Relaxed structures: amorphous As42Sb6Se52

A learned potential made each cell by melting and quenching, and DFT then relaxed it at 0 K.

A cell of the glass, with its volume free (As42Sb6Se52), relaxed in r2SCAN+rVV10:
100
Lattice="14.389 0 0 0 14.389 0 0 0 14.389" pbc="T T T"
Se 1.896 3.845 0.517
As 13.957 9.31 0.497
As 10.909 11.225 0.469
As 8.065 13.548 0.451
Se 8.245 6.472 0.573
As 5.054 8.553 0.79
Se 0.503 0.282 0.901
Se 9.412 0.623 1.898
As 13.33 2.897 1.897
Se 5.431 1.281 2.005
As 1.513 5.609 2.134
As 1.297 2.176 2.171
Se 5.155 5.195 2.198
As 6.621 7.123 2.193
Sb 7.007 3.321 2.325
Se 1.055 9.842 2.303
As 8.111 11.776 2.272
Se 13.567 5.25 2.622
Se 5.789 11.897 2.77
As 0.303 13.401 2.943
Se 10.485 8.749 2.987
Se 9.916 4.568 3.069
Se 2.663 13.144 3.487
Se 12.425 1.688 3.768
As 8.661 13.716 3.758
As 13.761 10.309 4.013
Sb 6.051 14.295 4.103
Se 2.42 4.665 4.224
As 12.547 8.095 4.196
As 9.552 2.67 4.621
As 0.022 0.752 4.727
Se 7.118 2.773 4.963
As 10.725 5.767 5.006
Se 11.497 12.653 5
As 9.498 9.255 5.145
As 1.697 7.727 5.315
As 8.566 6.956 5.365
As 0.405 4.272 5.503
As 2.473 13.58 5.844
As 5.132 7.153 5.918
Se 0.812 9.937 5.878
As 10.246 0.03 6.023
Se 6.161 9.231 6.138
Se 3.908 1.099 6.182
Se 3.945 11.679 6.232
Se 14.252 6.533 6.345
Se 11.635 8.908 6.286
As 13.432 13.392 6.297
Se 10.401 3.907 6.521
Se 7.363 12.207 6.538
Se 3.134 7.541 7.219
Se 1.75 4.106 7.542
Se 12.168 0.575 7.577
As 6.323 5.933 7.846
Se 8.543 6.873 7.753
As 9.012 13.319 7.889
Se 7.655 0.932 7.99
As 5.397 12.43 7.953
As 2.663 1.926 8.1
Sb 5.653 9.817 8.794
Se 4.427 3.351 8.892
Se 12.845 11.165 8.925
As 9.64 9.721 9.07
Se 1.32 13.51 9.193
As 9.249 2.218 9.252
Se 5.466 7.225 9.598
As 14.273 0.96 9.898
As 7.55 3.803 10.177
Se 3.39 10.163 10.154
Se 10.619 7.885 10.325
Se 7.71 10.47 10.325
As 10.96 11.415 10.388
As 5.753 2.132 10.527
As 0.038 12.018 10.637
As 0.408 4.334 10.72
Se 11.791 3.424 11
Se 9.405 0.656 11.066
Se 1.401 2.251 11.367
Sb 0.363 7.723 11.487
Se 2.109 5.768 11.592
Se 13.256 13.923 11.572
As 3.751 14.192 11.595
As 11.834 9.446 11.703
Se 5.732 12.775 11.734
As 4.209 10.965 12.32
As 8.576 4.029 12.436
As 10.353 2.252 12.544
Sb 4.835 3.345 12.744
As 13.332 4.219 12.724
Se 2.426 12.545 12.797
Se 12.875 6.555 12.944
Sb 7.479 7.835 12.857
Se 4.935 7.241 13.185
Se 9.808 12.768 13.362
Se 1.487 9.031 13.473
Se 3.83 1.107 13.59
Se 7.148 2.548 13.672
Se 10.418 9.179 13.661
Se 13.206 11.532 14.104
Se 6.837 9.937 14.29

A cell of the glass, with its volume free (As42Sb6Se52), relaxed in r2SCAN+rVV10:
100
Lattice="14.3553 0 0 0 14.3553 0 0 0 14.3553" pbc="T T T"
As 0.279 9.103 0.333
Se 12.649 13.14 0.303
Se 5.278 7.272 0.637
Se 4.994 13.514 0.572
As 13.289 1.057 0.815
Se 1.376 7.13 1.065
As 1.171 0.197 1.578
As 7.91 1.639 1.621
Se 1.403 10.83 1.674
Se 8.837 13.733 1.668
Se 2.353 2.267 1.8
As 12.77 9.161 2.057
Sb 9.916 9.825 2.292
Se 11.768 1.081 2.664
Se 13.946 4.224 2.852
As 13.754 11.303 2.991
Se 6.386 5.044 3.095
Se 8.817 7.652 3.087
As 12.082 5.757 3.233
Se 9.224 2.841 3.259
Se 13.607 7.596 3.638
Se 2.785 5.482 3.71
Se 7.508 11.102 3.655
Se 5.718 1.725 3.889
Se 5.379 8.191 3.901
As 8.524 13.304 4.016
As 12.868 2.56 4.24
Sb 2.546 2.191 4.428
Sb 2.938 8.951 4.51
As 7.266 3.418 4.61
Se 0.227 0.971 4.654
Se 10.727 12.57 4.712
As 4.907 6 4.784
Se 3.249 14.034 4.78
Se 14.107 10.34 5.2
As 8.843 7.99 5.471
Se 11.725 5.663 5.64
Se 11.015 8.994 5.627
As 1.306 5.881 5.656
Sb 5.581 0.041 5.833
Se 4.032 10.953 5.781
As 7.75 10.268 5.912
As 0.594 12.377 6.18
Se 10.294 1.934 6.495
As 10.102 11.065 6.505
As 9.82 4.348 6.599
Se 2.788 7.505 6.68
Se 1.639 4.029 7.14
As 2.312 11.145 7.442
Se 6.805 5.394 7.596
Se 5.867 1.548 7.956
As 4.948 3.801 7.981
Se 13.208 1.169 8.083
Sb 13.393 4.323 8.09
Se 13.791 6.955 8.175
As 13.465 12.429 8.191
Se 2.902 13.257 8.421
Se 5.36 8.948 8.459
Se 13.241 9.997 8.505
Se 9.849 13.685 8.556
Se 9.013 8.335 8.748
As 10.845 1.534 8.787
Se 10.465 4.77 8.797
Sb 6.834 7.118 9.616
Se 7.393 11.599 9.617
As 0.948 12.85 9.788
As 0.273 0.908 10.026
As 3.624 9.283 10.087
Se 2.711 7.015 10.174
As 0.206 7.2 10.357
As 5.31 4.261 10.454
As 10.939 11.119 10.511
Se 14.106 3.931 10.579
As 14.305 9.747 10.568
As 8.755 9.839 10.624
As 8.486 13.535 10.56
Se 7.017 2.563 10.846
As 11.521 6.513 11.375
Se 12.863 0.153 11.465
Se 4.587 13.697 11.48
Se 3.392 3.379 11.597
As 11.902 4.04 11.593
Se 5.143 9.228 11.958
Se 9.203 6.17 12.054
Se 12.295 9.857 12.055
Se 9.913 12.505 12.215
As 14.2 12.972 12.829
As 2.112 6.902 13.042
As 6.428 13.967 13.007
As 6.487 2.143 13.133
Se 5.688 5.7 13.312
As 3.317 12.775 13.348
As 1.628 0.261 13.465
As 3.487 4.788 13.579
Se 8.822 2.236 13.84
As 12.187 6.73 13.8
As 3.668 8.686 13.792
Se 12.668 4.352 13.884
Se 9.468 9.125 14.193
As 9.721 6.692 14.347

A cell of the glass, with its volume free (As42Sb6Se52), relaxed in r2SCAN+rVV10:
100
Lattice="14.2082 0 0 0 14.2082 0 0 0 14.2082" pbc="T T T"
As 11.276 4.194 0.051
As 3.98 8.848 0.347
Se 9.245 12.485 0.361
Se 11.499 0.799 0.647
Se 1.234 5.294 0.636
Se 5.015 14.173 0.889
As 0.707 2.985 1.016
As 3.702 12.148 1.039
Se 8.261 1.798 1.054
As 7.695 10.795 1.072
Se 9.556 5.004 1.54
Se 13.902 11.684 1.764
As 9.65 0.037 2.003
Se 4.368 3.524 1.961
Se 6.868 7.388 2.002
Se 12.696 6.58 2.298
Sb 9.095 8.77 2.435
As 12.074 10.234 2.367
As 2.405 2.26 2.663
As 6.275 0.261 2.908
Se 1.303 8.289 3.051
As 10.668 5.95 3.452
Se 13.691 0.746 3.594
Sb 3.611 5.404 3.584
Se 7.042 12.307 3.692
As 13.212 8.385 3.776
Se 4.439 9.495 3.999
As 13.792 12.705 3.999
Se 11.359 12 4.103
Se 1.641 3.885 4.324
As 3.514 12.96 4.332
As 11.812 3.821 4.408
Se 4.729 0.735 4.706
Se 10.191 2.133 4.834
As 2.186 9.676 4.78
Sb 7.754 3.148 4.886
Se 8.326 9.288 5.017
As 5.311 11.455 5.208
Se 4.815 4.559 5.735
Se 8.495 5.452 5.804
As 10.522 8.999 5.899
As 1.025 0.921 6.107
As 6.283 6.384 6.252
As 14.103 6.828 6.405
As 11.089 11.318 6.528
As 2.23 13.009 6.471
Se 11.803 4.862 6.633
Se 2.239 7.871 6.562
Se 7.034 1.861 7.037
Se 13.294 10.62 7.154
Se 13.276 0.156 7.426
Se 2.999 0.705 7.679
As 13.538 3.545 7.7
As 4.478 10.03 7.896
As 10.727 7.799 8.119
As 13.158 8.378 8.145
Se 0.712 5.479 8.26
As 2.085 9.654 8.339
Se 7.603 10.742 8.372
As 6.469 5.433 8.521
As 8.837 2.313 8.576
Se 9.535 14.155 8.616
As 6.549 12.858 8.975
As 0.436 13.181 9.02
As 9.845 11.187 9.115
Se 4.3 6.239 9.233
Se 4.324 11.903 9.406
Se 7.663 7.249 9.472
Sb 5.244 8.495 10.081
As 12.932 3.643 10.218
Se 10.82 4.744 10.164
Se 10.448 9.131 10.161
Se 2.275 8.505 10.376
Se 1.222 0.728 10.489
As 12.801 12.627 10.583
Se 7.675 1.987 10.655
As 9.49 13.098 10.831
Se 11.892 1.67 11.145
Se 4.491 2.677 11.21
As 6.481 4.021 11.218
Se 1.865 5.177 11.288
Se 7.169 12.77 11.283
Se 13.694 10.612 11.466
Sb 2.064 10.996 12.047
As 13.667 0.259 12.061
As 10.788 5.846 12.35
Se 12.976 6.856 12.303
As 14.2 4.838 12.72
As 3.325 4.017 12.871
Se 4.714 7.117 13.021
Se 8.237 9.751 13.084
Se 2.014 2.056 13.384
As 9.943 2.155 13.533
Se 4.855 10.833 13.458
Se 6.939 4.074 13.611
Sb 7.236 6.746 13.68
Se 1.716 9.06 13.778
As 10.108 8.43 13.887
Se 1.88 12.983 13.983
Se 11.792 9.963 14.09

A cell of the glass, with its volume free (As42Sb6Se52), relaxed in r2SCAN+rVV10:
100
Lattice="14.265 0 0 0 14.265 0 0 0 14.265" pbc="T T T"
As 8.54 1.078 0.451
Se 1.449 1.554 0.532
As 7.838 7.153 0.519
As 3.011 5.24 0.626
Se 9.749 5.782 1.032
Se 0.023 12.984 1.038
Se 12.995 9.363 1.145
Se 4.943 1.658 1.21
As 5.367 4.761 1.371
As 3.068 0.115 1.646
Sb 14.068 4.108 1.893
As 12.159 12.31 1.871
As 0.43 7.903 2.03
Se 11.529 0.389 2.128
Se 8.4 9.9 2.192
Se 12.941 6.376 2.588
Se 8 1.887 2.658
Se 2.194 4.683 2.796
Se 5.86 6.604 2.9
Se 5.187 11.069 2.91
As 6.673 14.161 3.028
Se 1.724 10.903 3.332
As 10.315 9.077 3.385
As 13.082 0.813 3.903
Se 3.024 0.899 3.969
Se 12.839 3.235 3.991
As 7.204 10.706 4.141
Se 12.886 11.676 4.107
As 3.251 8.112 4.32
As 0.873 8.882 4.354
Se 8.225 12.907 4.394
As 5.18 5.062 4.662
Se 10.105 5.775 4.696
As 3.613 11.568 4.738
As 5.312 1.147 4.807
As 10.78 10.91 5.013
Se 11.248 0.384 5.4
As 9.388 7.962 5.409
As 8.409 4.237 5.51
Se 3.305 6.214 5.75
Se 3.835 9.653 6.116
Sb 13.639 6.195 6.305
Se 11.426 8.96 6.348
Se 6.718 5.711 6.385
Se 5.276 13.869 6.637
As 8.563 1.171 6.887
Se 0.554 3.931 7.029
As 0.904 12.762 6.982
Se 9.422 3.339 7.51
As 12.166 0.426 7.595
Se 7.409 11.094 7.715
Se 1.356 0.718 7.796
Se 11.543 5.969 7.816
Se 12.955 12.388 8.025
As 6.349 1.295 8.079
As 9.736 11.793 8.052
Se 0.349 7.758 8.154
As 9.907 14.246 8.639
Se 2.362 11.851 8.675
Se 3.736 3.882 8.756
Se 4.68 7.476 8.901
Se 8.544 7.817 8.935
As 1.461 4.644 9.101
As 12.935 6.7 9.654
Se 6.949 4.521 9.815
As 7.627 9.872 9.802
Se 7.177 -0.001 9.909
As 1.701 13.872 9.952
Se 12.721 2.836 10.184
As 4.767 5.457 10.271
Se 11.635 8.656 10.325
As 3.717 9.134 10.39
Se 9.499 11.307 10.429
Se 3.83 0.685 10.466
As 0.828 2.651 10.462
Sb 13.852 10.007 10.473
As 5.176 12.988 10.498
As 8.007 6.446 10.869
Se 10.118 5.31 11.148
Se 9.683 1.489 11.67
As 2.611 7.414 11.83
Se 2.807 11.663 12.049
As 5.546 8.753 12.074
Se 0.363 8.122 12.192
Sb 12.185 1.487 12.343
Se 13.089 11.636 12.325
Se 0.913 3.99 12.481
As 5.795 13.32 12.925
Se 9.082 8.464 13.124
Sb 11.057 6.723 13.189
As 9.227 3.166 13.445
As 6.31 1.442 13.478
As 2.882 3.062 13.564
Se 6.48 5.41 13.614
Se 7.643 12.037 13.606
Se 3.871 8.185 13.783
As 5.952 10.274 13.937
Se 11.575 3.425 14.034
Sb 0.548 10.7 14.026
As 4.026 11.911 14.008

A cell of the glass, with its volume free (As42Sb6Se52), relaxed in r2SCAN+rVV10:
100
Lattice="14.2887 0 0 0 14.2887 0 0 0 14.2887" pbc="T T T"
As 9.658 7.003 0.177
Se 10.708 11.812 0.355
Se 3.39 6.443 0.466
Se 8.651 0.514 0.72
As 2.345 8.544 1.078
Se 8.747 8.86 1.391
Se 2.33 13.879 1.425
As 6.46 7.969 1.459
Se 13.958 11.008 1.49
Se 7.095 11.706 1.488
Se 12.849 0.408 1.641
Se 9.045 5.095 1.587
As 0.114 6.262 1.96
Se 2.535 3.472 2.193
Se 5.544 0.937 2.353
Se 5.678 4.438 2.427
As 3.608 5.6 2.721
Sb 0.303 13.117 2.825
As 7.333 6.119 2.922
Sb 7.633 13.802 2.945
Se 11.636 8.437 3.045
Se 12.667 5.019 3.099
Sb 11.687 11.015 3.234
As 4.531 10.71 3.368
As 13.982 8.209 3.511
Se 5.677 8.606 3.699
As 4.136 0.495 4.211
Se 0.611 1.698 4.359
As 2.816 2.646 4.406
Se 2.475 10.398 4.545
Se 9.085 10.555 4.451
As 13.318 6.338 5.021
Se 6.017 11.838 4.998
As 8.246 4.299 5.199
As 11.474 2.534 5.266
Se 1.301 5.467 5.416
Se 13.071 10.968 5.557
Se 12.18 0.223 5.655
Se 9.959 5.943 5.661
Se 5.798 1.302 5.825
Se 9.268 2.25 6.156
Sb 3.25 8.655 6.303
As 9.823 11.506 6.474
As 14.28 1.039 6.625
As 4.665 4.414 6.641
As 11.425 9.599 6.674
Se 1.314 13.309 6.831
Se 6.707 7.11 6.941
As 4.62 12.467 6.858
As 9.008 7.685 7.038
Se 12.639 3.602 7.142
As 7.031 4.772 7.373
As 4.359 2.111 7.58
Se 1.024 8.584 7.61
Sb 1.111 5.994 7.926
Se 4.304 10.42 7.997
Se 8.111 10.658 7.973
As 10.717 4.075 8.52
Se 3.673 5.711 8.459
As 14.125 12.298 8.47
Sb 6.993 12.94 8.608
Se 9.174 0.183 8.917
Se 12.151 9.645 8.999
Se 6.196 1.773 9.123
Se 11.713 6.199 9.137
As 10.975 12.865 9.097
As 9.475 6.989 9.466
Se 12.975 14.206 9.487
As 3.115 13.301 9.774
As 6.379 5.254 10.228
As 10.025 9.342 10.207
Se 1.344 11.757 10.277
Se 2.148 1.105 10.387
Se 11.06 2.697 10.5
As 5.393 8.341 10.822
Se 6.434 11.955 10.992
As 5.399 3.098 11.058
Se 10.157 12.453 11.334
As 8.383 4.912 11.673
Se 4.795 6.25 11.747
Se 1.893 7.771 11.833
As 3.406 9.62 11.807
Se 0.077 3.774 11.905
As 4.331 12.635 11.902
As 12.032 4.393 11.957
Se 7.409 8.736 12.158
Se 11.298 8.871 12.197
Se 7.23 2.924 12.571
As 11.837 11.264 12.6
As 2.473 1.209 12.781
Se 4.761 0.509 12.873
As 7.488 6.591 13.309
As 13.406 0.29 13.595
As 0.556 8.782 13.605
As 1.355 13.391 13.578
As 8.462 12.632 14.011
As 14.055 2.665 14.077
Se 11.697 3.248 14.082
Se 13.365 6.968 14.182
Se 3.727 10.079 14.193

A cell of the glass, with its volume free (As42Sb6Se52), relaxed in r2SCAN+rVV10:
100
Lattice="14.2248 0 0 0 14.2248 0 0 0 14.2248" pbc="T T T"
As 5.744 4.903 0.022
As 8.125 9.945 0.081
Se 5.374 7.328 0.245
Se 2.258 10.118 0.234
Se 7.622 14.018 0.223
As 12.792 0.073 0.292
Se 8.884 6.715 0.887
Se 0.37 7.012 0.978
As 9.618 0.733 1.21
Sb 0.304 3.316 1.22
Se 8.757 2.952 1.479
Sb 11.079 4.118 1.526
Se 13.572 10.402 2.002
As 7.106 12.596 2.115
Se 4.63 12.748 2.11
As 8.248 8.666 2.226
Se 2.408 2.279 2.289
Se 5.597 4.083 2.29
Se 12.633 2.368 2.741
As 3.287 4.489 2.736
As 0.776 8.58 2.751
As 10.541 9.359 2.914
Se 1.028 13.618 3.177
Se 9.911 11.643 3.36
Sb 5.205 9.523 3.471
Se 10.489 5.44 3.681
As 11.843 13.206 3.662
As 13.805 11.764 3.978
Se 7.215 14.113 4.015
As 13.236 7.417 4.114
Se 2.943 10.357 4.541
As 5.022 13.12 4.501
As 8.712 4.063 4.636
Se 0.377 5.523 4.635
Se 5.527 7.223 4.7
As 3.833 1.024 4.915
As 2.578 6.7 4.871
Se 9.812 1.936 4.972
Se 10.076 8.413 5.127
As 3.269 4.315 5.236
Se 6.67 10.436 5.449
As 1.64 14.147 5.415
Se 0.544 2.107 5.705
Se 5.596 4.201 5.891
Se 12.165 13.517 5.959
Se 13.617 8.694 6.125
As 7.086 8.193 6.336
As 11.489 9.887 6.366
As 3.677 9.65 6.719
Se 8.924 5.128 6.782
Sb 11.566 2.183 6.862
As 11.316 5.023 6.951
As 2.223 7.643 7.141
Se 4.643 0.709 7.186
Se 9.724 12.16 7.319
Sb 8.253 0.03 7.815
As 1.589 2.359 7.849
Se 2.517 11.493 7.81
As 4.833 3.066 7.896
Se 0.706 4.586 8.269
As 4.064 6.413 8.251
As 8.465 10.345 8.287
Se 5.883 7.998 8.506
As 10.467 8.889 8.472
Se 13.341 11.291 8.666
Se 0.181 0.601 8.847
Se 10.156 1.399 8.93
Se 7.002 2.876 8.902
Se 11.567 4.755 9.367
As 1.187 10.328 9.434
Se 7.227 13.289 10.097
As 11.81 10.159 10.159
As 9.74 5.951 10.324
As 1.926 4.707 10.408
Se 2.976 6.88 10.376
As 8.312 11.223 10.616
As 10.543 12.243 10.594
As 4.182 12.156 10.681
Se 3.324 1.298 10.76
As 13.198 7.083 10.858
As 1.134 0.235 10.993
As 6.497 4.026 10.98
Se 4.701 9.831 11.168
Se 1.754 11.932 11.246
Se 8.769 4.222 11.774
Se 0.174 5.267 11.951
Se 11.174 6.678 12.147
Se 14.008 9.001 12.188
Se 6.324 2.109 12.463
Se 13.022 12.37 13.045
Se 4.584 12.891 12.953
As 4.004 1.958 13.076
As 10.614 12.118 13.1
Se 3.56 4.366 13.283
As 7.545 7.671 13.341
Se 10.913 1.209 13.444
As 1.66 8.022 13.404
Se 10.427 9.736 13.56
Se 0.381 1.383 13.659
Sb 4.752 10.397 13.724
